Relaxed surfaces of PrAsO4 (I41/a)

Miller indices refer to the conventional cell with roughly a = 5.2 Å, c = 11.7 Å. A slab's termination, or an adsorbate's site, needn't be the most stable one. Unless it was free, the lattice is the bulk crystal's, which may come from another functional.

A (001) slab with H added as an adsorbate (8 As, 1 H, 32 O and 8 Pr atoms), relaxed in r2SCAN with the first 24 atoms held:
49
Lattice="5.1501 5.1501 0 -5.1501 5.1501 0 0 0 26.1751" pbc="T T F"
O -1.749 2.681 6.551
O -3.401 5.044 6.551
O 1.749 5.044 6.551
O -1.749 7.831 6.551
As -2.575 3.863 7.417
As 2.575 3.863 7.417
Pr 0 1.288 7.475
Pr 0 6.438 7.475
O 1.338 3.098 8.34
O -1.338 4.627 8.34
O 3.812 4.627 8.34
O 1.338 8.248 8.34
O -1.302 1.982 9.48
O -3.848 5.743 9.48
O 1.302 5.743 9.48
O -1.302 7.132 9.48
Pr 0 3.863 10.369
As -2.575 6.438 10.366
As 2.575 6.438 10.366
Pr 0 9.013 10.369
O 1.894 2.55 11.269
O -1.894 5.175 11.269
O 3.256 5.175 11.269
O 1.894 7.7 11.269
O -0.683 2.57 12.428
O -4.486 5.185 12.425
O 0.715 5.178 12.374
O -0.676 7.71 12.389
As -0.011 1.3 13.335
Pr -2.602 3.857 13.308
Pr 2.574 3.857 13.324
As 0.002 6.428 13.256
O -1.257 5.724 14.13
O 1.25 1.997 14.23
O 3.845 5.779 14.211
O 1.243 7.1 14.2
O -3.926 4.676 15.333
O -1.22 8.309 15.343
O -1.388 3.176 15.421
O 1.265 4.498 15.424
Pr -2.403 6.393 16.189
Pr 2.436 6.439 16.206
As -0.013 9.108 16.271
As -0.036 3.792 16.376
O 4.3 5.157 17.123
O -0.686 5.166 17.156
O 0.787 7.928 17.165
O 1.202 2.144 17.662
H 0.468 1.565 17.917

A (001) slab with H added as an adsorbate (8 As, 1 H, 32 O and 8 Pr atoms, net moment 1 μB), relaxed in r2SCAN with the first 24 atoms held:
49
Lattice="5.1501 5.1501 0 -5.1501 5.1501 0 0 0 26.1751" pbc="T T F"
O -1.749 2.681 6.551
O -3.401 5.044 6.551
O 1.749 5.044 6.551
O -1.749 7.831 6.551
As -2.575 3.863 7.417
As 2.575 3.863 7.417
Pr 0 1.288 7.475
Pr 0 6.438 7.475
O 1.338 3.098 8.34
O -1.338 4.627 8.34
O 3.812 4.627 8.34
O 1.338 8.248 8.34
O -1.302 1.982 9.48
O -3.848 5.743 9.48
O 1.302 5.743 9.48
O -1.302 7.132 9.48
Pr 0 3.863 10.369
As -2.575 6.438 10.366
As 2.575 6.438 10.366
Pr 0 9.013 10.369
O 1.894 2.55 11.269
O -1.894 5.175 11.269
O 3.256 5.175 11.269
O 1.894 7.7 11.269
O -0.677 2.565 12.422
O -4.474 5.193 12.416
O 0.698 5.178 12.382
O -0.675 7.714 12.393
As -0.012 1.295 13.33
Pr -2.594 3.858 13.304
Pr 2.565 3.852 13.32
As 0.004 6.437 13.271
O 1.235 1.995 14.25
O -1.27 5.753 14.151
O 3.846 5.761 14.196
O 1.255 7.111 14.196
O -3.911 4.65 15.305
O -1.376 3.164 15.379
O 1.213 4.551 15.363
O -1.228 8.3 15.351
Pr -2.444 6.384 16.192
Pr 2.481 6.413 16.196
As -0.03 3.803 16.334
As 0.005 9.086 16.256
O 4.392 5.188 17.093
O 0.818 7.908 17.145
O -0.729 5.127 17.155
O 1.64 2.783 17.636
H 1.183 2.586 18.461

A (001) slab (8 As, 32 O and 8 Pr atoms), relaxed in r2SCAN with the first 24 atoms held:
48
Lattice="5.1501 5.1501 0 -5.1501 5.1501 0 0 0 26.1751" pbc="T T F"
O -1.749 2.681 6.551
O -3.401 5.044 6.551
O 1.749 5.044 6.551
O -1.749 7.831 6.551
As -2.575 3.863 7.417
As 2.575 3.863 7.417
Pr 0 1.288 7.475
Pr 0 6.438 7.475
O 1.338 3.098 8.34
O -1.338 4.627 8.34
O 3.812 4.627 8.34
O 1.338 8.248 8.34
O -1.302 1.982 9.48
O -3.848 5.743 9.48
O 1.302 5.743 9.48
O -1.302 7.132 9.48
Pr 0 3.863 10.369
As -2.575 6.438 10.366
As 2.575 6.438 10.366
Pr 0 9.013 10.369
O 1.894 2.55 11.269
O -1.894 5.175 11.269
O 3.256 5.175 11.269
O 1.894 7.7 11.269
O -0.681 2.552 12.407
O -4.47 5.176 12.407
O 0.682 5.178 12.405
O -0.683 7.7 12.405
As -0.001 1.288 13.309
Pr -2.576 3.863 13.307
Pr 2.574 3.863 13.307
As -0.001 6.439 13.308
O 1.271 1.982 14.196
O -1.273 5.743 14.194
O 3.875 5.745 14.194
O 1.27 7.134 14.196
O -1.239 3.097 15.338
O -3.917 4.629 15.336
O 1.234 4.626 15.332
O -1.24 8.251 15.335
Pr -2.572 6.438 16.199
Pr 2.574 6.437 16.199
As 0 3.861 16.259
As -0.002 9.014 16.259
O 0.828 2.679 17.121
O -0.826 5.042 17.126
O 4.319 5.044 17.125
O 0.822 7.831 17.124

A (001) slab (8 As, 32 O and 8 Pr atoms), relaxed in HSE06+D4 with the first 24 atoms held:
48
Lattice="5.1501 5.1501 0 -5.1501 5.1501 0 0 0 26.1751" pbc="T T F"
O -1.749 2.681 6.551
O -3.401 5.044 6.551
O 1.749 5.044 6.551
O -1.749 7.831 6.551
As -2.575 3.863 7.417
As 2.575 3.863 7.417
Pr 0 1.288 7.475
Pr 0 6.438 7.475
O 1.338 3.098 8.34
O -1.338 4.627 8.34
O 3.812 4.627 8.34
O 1.338 8.248 8.34
O -1.302 1.982 9.48
O -3.848 5.743 9.48
O 1.302 5.743 9.48
O -1.302 7.132 9.48
Pr 0 3.863 10.369
As -2.575 6.438 10.366
As 2.575 6.438 10.366
Pr 0 9.013 10.369
O 1.894 2.55 11.269
O -1.894 5.175 11.269
O 3.256 5.175 11.269
O 1.894 7.7 11.269
O -0.683 2.545 12.373
O -4.467 5.18 12.373
O 0.683 5.18 12.373
O -0.683 7.695 12.373
As 0 1.288 13.268
Pr -2.575 3.863 13.269
Pr 2.575 3.863 13.269
As 0 6.438 13.268
O 1.267 1.984 14.145
O -1.267 5.741 14.145
O 3.883 5.741 14.145
O 1.267 7.134 14.145
O -1.229 3.092 15.269
O -3.921 4.633 15.269
O 1.229 4.633 15.269
O -1.229 8.242 15.269
Pr -2.575 6.438 16.122
Pr 2.575 6.438 16.122
As 0 3.863 16.183
As 0 9.013 16.183
O 0.835 2.689 17.04
O -0.835 5.036 17.04
O 4.315 5.036 17.04
O 0.835 7.839 17.04

A (001) slab with H added as an adsorbate (8 As, 1 H, 32 O and 8 Pr atoms, net moment 1 μB), relaxed in HSE06+D4 with the first 24 atoms held:
49
Lattice="5.1501 5.1501 0 -5.1501 5.1501 0 0 0 26.1751" pbc="T T F"
O -1.749 2.681 6.551
O -3.401 5.044 6.551
O 1.749 5.044 6.551
O -1.749 7.831 6.551
As -2.575 3.863 7.417
As 2.575 3.863 7.417
Pr 0 1.288 7.475
Pr 0 6.438 7.475
O 1.338 3.098 8.34
O -1.338 4.627 8.34
O 3.812 4.627 8.34
O 1.338 8.248 8.34
O -1.302 1.982 9.48
O -3.848 5.743 9.48
O 1.302 5.743 9.48
O -1.302 7.132 9.48
Pr 0 3.863 10.369
As -2.575 6.438 10.366
As 2.575 6.438 10.366
Pr 0 9.013 10.369
O 1.894 2.55 11.269
O -1.894 5.175 11.269
O 3.256 5.175 11.269
O 1.894 7.7 11.269
O 0.701 5.182 12.35
O -0.678 2.563 12.391
O -4.471 5.196 12.385
O -0.678 7.711 12.359
As 0.005 6.438 13.23
As -0.01 1.295 13.291
Pr -2.592 3.859 13.267
Pr 2.565 3.854 13.283
O -1.264 5.749 14.101
O 3.85 5.758 14.148
O 1.254 7.115 14.145
O 1.232 1.999 14.203
O -3.914 4.658 15.247
O -1.367 3.157 15.314
O 1.215 4.558 15.304
O -1.218 8.29 15.279
Pr -2.441 6.384 16.115
Pr 2.485 6.418 16.12
As 0.004 9.082 16.183
As -0.03 3.809 16.259
O 4.373 5.169 17.015
O -0.742 5.122 17.076
O 0.825 7.911 17.064
O 1.606 2.758 17.535
H 1.162 2.575 18.367
